Relaxed point defects in AlRuTa2SbPt (R3m)

Each is one defect in a periodic cell, named by the atoms that it adds and removes. Nearby atoms may have rearranged, and its site needn't be the most stable one. Unless it was free, the lattice is the bulk crystal's, which may come from another functional.

One Pt vacancy (Al11Pt10Ru11Sb11Ta22), relaxed in r2SCAN:
65
Lattice="8.6293 -7.4732 0 2.1573 8.7187 7.0532 -12.9439 -19.9284 -7.0532" pbc="T T T"
Ta -4.308 -22.41 -5.303
Ta -10.787 -18.669 -5.314
Ta -6.461 -18.68 -5.304
Ru -4.315 -19.911 -4.383
Ru 0.006 -19.93 -4.406
Ru -10.783 -16.188 -4.403
Ru -6.451 -16.206 -4.385
Sb -2.166 -21.162 -3.552
Sb -8.612 -17.431 -3.55
Sb -0.002 -17.428 -3.562
Sb -6.468 -13.722 -3.554
Sb -4.314 -17.439 -3.417
Ta -8.621 -12.458 -1.741
Ta -4.317 -12.454 -1.743
Ta -0.007 -12.459 -1.73
Ta 4.313 -12.451 -1.746
Ta -6.477 -8.721 -1.748
Ta -2.163 -8.714 -1.747
Ta -6.298 -16.294 -1.631
Ta -2.331 -16.292 -1.633
Pt -6.472 -13.716 -0.852
Pt 2.158 -13.705 -0.857
Pt -8.64 -9.957 -0.856
Pt -4.315 -9.962 -0.857
Pt -0.005 -9.96 -0.852
Pt 4.325 -9.957 -0.857
Pt -2.16 -6.227 -0.855
Pt -2.161 -13.712 -0.845
Pt 2.168 -6.225 -0.846
Al -0.013 -14.951 0.047
Al -4.314 -14.938 0.031
Al 4.306 -7.478 0.03
Al -2.16 -3.726 0.044
Al 2.165 -3.744 0.047
Al 0.006 -0.002 0.027
Al -6.474 -11.208 0.053
Al -2.158 -11.21 0.068
Al 2.158 -11.208 0.055
Al -4.314 -7.475 0.067
Al 0 -7.472 0.067
Ta 6.468 -6.225 1.501
Ta 4.32 -9.968 1.739
Ta -6.461 -6.234 1.744
Ta -2.157 -6.241 1.748
Ta 2.145 -6.228 1.748
Ta -0.011 -2.496 1.74
Ta 4.306 -2.495 1.742
Ta -0.008 -9.958 1.752
Ru 4.325 -7.464 2.608
Ru 6.471 -3.751 2.609
Ru -2.158 -3.736 2.647
Ru 2.15 -3.741 2.65
Ru -0.023 0.016 2.605
Ru 4.313 0 2.646
Ru -0.016 -7.486 2.67
Sb -0.006 -5.002 3.506
Sb 4.328 -4.991 3.464
Sb -2.16 -1.225 3.463
Sb 2.138 -1.237 3.475
Sb 6.482 -1.249 3.49
Sb -0.015 2.487 3.466
Ta 4.313 -0.001 5.309
Ta 2.163 3.741 5.327
Ta 8.631 0.198 5.42
Pt 2.151 6.236 6.203
